Relaxed point defects in K6CdTe4 (P63mc)

Each is one defect in a periodic cell, named by the atoms that it adds and removes. Nearby atoms may have rearranged, and its site needn't be the most stable one. Unless it was free, the lattice is the bulk crystal's, which may come from another functional.

Sb in place of one Te atom (Cd6K36SbTe23, charge +1), relaxed in r2SCAN+rVV10:
66
Lattice="11.0668 0 0 5.5334 9.5841 0 0 0 24.4749" pbc="T T T"
K 11.137 3.054 0.02
K 8.209 8.123 0.019
Te 3.159 1.826 0.814
Te 7.99 1.982 0.783
Te 5.71 5.928 0.782
K 14.648 8.459 0.788
Cd 5.551 3.205 1.632
K 13.654 4.988 2.602
K 11.148 9.333 2.605
K 8.564 4.944 2.689
K 2.492 1.439 4.219
K 8.596 1.51 4.314
K 5.605 6.683 4.312
Te 5.549 3.202 4.494
Te 11.126 3.722 4.693
Te 8.783 7.776 4.693
Te 13.512 7.801 4.718
Cd 11.134 6.43 5.597
K 5.546 0.394 6.675
K 3.116 4.605 6.671
K 8.024 4.633 6.686
K 11.084 2.883 8.143
K 8.031 8.159 8.146
K 14.131 8.159 8.222
Te 11.088 6.404 8.464
Te 7.919 1.847 8.818
Te 5.556 5.931 8.818
Te 3.155 1.823 8.858
Cd 5.541 3.197 9.683
K 8.669 5.006 10.722
K 13.465 4.957 10.726
K 11.025 9.186 10.729
K 8.561 1.423 12.221
K 5.511 6.699 12.219
K 2.437 1.408 12.304
Te 5.506 3.175 12.566
Te 13.401 7.737 12.886
Te 11.024 3.645 12.986
Te 8.665 7.726 12.988
Cd 11.049 6.381 13.816
K 5.487 0.383 14.799
K 7.879 4.549 14.811
K 3.076 4.56 14.795
K 14.11 8.146 16.2
K 10.984 2.857 16.386
K 7.963 8.087 16.392
Te 11.07 6.393 16.72
Te 3.081 1.781 17.031
Te 7.83 1.748 17.13
Te 5.429 5.905 17.126
Cd 5.443 3.142 17.858
K 8.541 4.931 18.83
K 13.411 4.904 18.914
K 10.952 9.165 18.917
K 2.377 1.374 20.444
K 8.427 1.291 20.567
K 5.327 6.65 20.561
Te 5.402 3.117 20.746
Te 10.926 3.528 21.025
Te 8.512 7.699 21.022
Cd 10.641 6.148 21.922
Te 13.243 7.646 21.972
K 7.741 4.47 22.878
K 5.532 0.569 23.117
K 3.256 4.507 23.115
Sb 11.768 6.796 24.406

Sb in place of one Te atom (Cd6K36SbTe23, atomic moments summing to 0.4 μB), relaxed in r2SCAN+rVV10:
66
Lattice="11.0668 0 0 5.5334 9.5841 0 0 0 24.4749" pbc="T T T"
K 14.353 8.29 0.245
Sb 11.278 6.522 0.327
Te 3.205 1.851 0.746
Te 7.981 1.921 0.765
Te 5.65 5.951 0.764
Cd 5.58 3.222 1.606
K 8.747 5.05 2.558
K 13.586 4.994 2.629
K 11.119 9.274 2.631
K 2.481 1.434 4.145
K 8.593 1.49 4.202
K 5.585 6.692 4.199
Te 5.534 3.193 4.481
Te 11.102 3.696 4.802
Te 8.749 7.767 4.801
Te 13.502 7.795 4.833
Cd 11.125 6.424 5.663
K 5.545 0.406 6.69
K 3.127 4.599 6.687
K 7.984 4.61 6.67
K 11.069 2.885 8.21
K 8.028 8.146 8.212
K 14.129 8.157 8.282
Te 11.078 6.398 8.539
Te 3.15 1.821 8.902
Te 7.907 1.843 8.89
Te 5.549 5.924 8.891
Cd 5.529 3.191 9.737
K 8.652 4.996 10.74
K 13.472 4.958 10.755
K 11.029 9.19 10.759
K 2.436 1.406 12.333
K 8.538 1.426 12.313
K 5.504 6.674 12.312
Te 5.487 3.163 12.615
Te 13.406 7.738 12.926
Te 11.025 3.638 12.988
Te 8.66 7.73 12.992
Cd 11.043 6.377 13.818
K 5.471 0.365 14.84
K 3.053 4.554 14.836
K 7.905 4.563 14.824
K 14.094 8.136 16.313
K 11.008 2.87 16.435
K 7.984 8.1 16.441
Te 11.055 6.385 16.699
Te 3.098 1.789 17.049
Te 7.836 1.787 17.04
Te 5.465 5.888 17.037
Cd 5.463 3.153 17.895
K 8.571 4.948 18.864
K 13.429 4.989 18.945
K 11.036 9.139 18.948
K 8.511 1.361 20.447
K 5.43 6.686 20.441
K 2.444 1.413 20.482
Te 5.472 3.157 20.77
Te 10.982 3.598 21.036
Te 8.6 7.715 21.032
Te 13.352 7.71 21.316
Cd 10.889 6.293 22.021
K 7.876 4.549 22.909
K 5.573 0.405 23.047
K 3.137 4.622 23.043
K 11.135 2.93 24.456
K 8.099 8.183 24.455

Sb in place of one Te atom (Cd6K36SbTe23, charge +2, atomic moments summing to 0.5 μB), relaxed in r2SCAN+rVV10:
66
Lattice="11.0668 0 0 5.5334 9.5841 0 0 0 24.4749" pbc="T T T"
K 11.13 3.007 0.055
K 8.154 8.144 0.06
Te 3.163 1.828 0.833
Te 7.971 1.972 0.784
Te 5.685 5.917 0.781
K 14.68 8.481 0.832
Cd 5.555 3.207 1.656
K 13.688 4.975 2.647
K 11.154 9.368 2.649
K 8.534 4.927 2.704
K 2.486 1.436 4.242
K 8.612 1.512 4.337
K 5.613 6.694 4.333
Te 5.556 3.205 4.51
Te 11.13 3.737 4.684
Te 8.795 7.772 4.683
Te 13.516 7.803 4.712
Cd 11.145 6.438 5.589
K 5.546 0.381 6.684
K 3.106 4.612 6.681
K 8.039 4.643 6.693
K 11.084 2.886 8.158
K 8.031 8.159 8.158
K 14.137 8.162 8.228
Te 11.09 6.409 8.46
Te 7.916 1.849 8.821
Te 5.556 5.928 8.823
Te 3.159 1.825 8.861
Cd 5.542 3.198 9.653
K 8.66 5.001 10.715
K 13.47 4.954 10.724
K 11.024 9.19 10.726
K 8.557 1.417 12.233
K 5.504 6.698 12.233
K 2.42 1.397 12.306
Te 5.491 3.168 12.543
Te 13.391 7.731 12.884
Te 11.02 3.647 12.972
Te 8.666 7.721 12.974
Cd 11.042 6.375 13.793
K 5.482 0.374 14.786
K 7.877 4.547 14.803
K 3.067 4.559 14.782
K 14.108 8.146 16.195
K 10.978 2.835 16.361
K 7.941 8.092 16.364
Te 11.054 6.384 16.704
Te 3.081 1.779 17.024
Te 7.826 1.747 17.123
Te 5.425 5.901 17.118
Cd 5.445 3.142 17.833
K 8.54 4.929 18.831
K 13.408 4.884 18.869
K 10.935 9.17 18.87
K 2.396 1.379 20.436
K 8.44 1.306 20.547
K 5.35 6.656 20.543
Te 5.417 3.128 20.731
Te 10.954 3.523 21.063
Te 8.534 7.716 21.07
Cd 10.651 6.139 21.877
Te 13.241 7.645 22.003
K 7.74 4.469 22.888
K 5.51 0.612 23.098
K 3.275 4.467 23.093
Sb 11.788 6.823 24.375
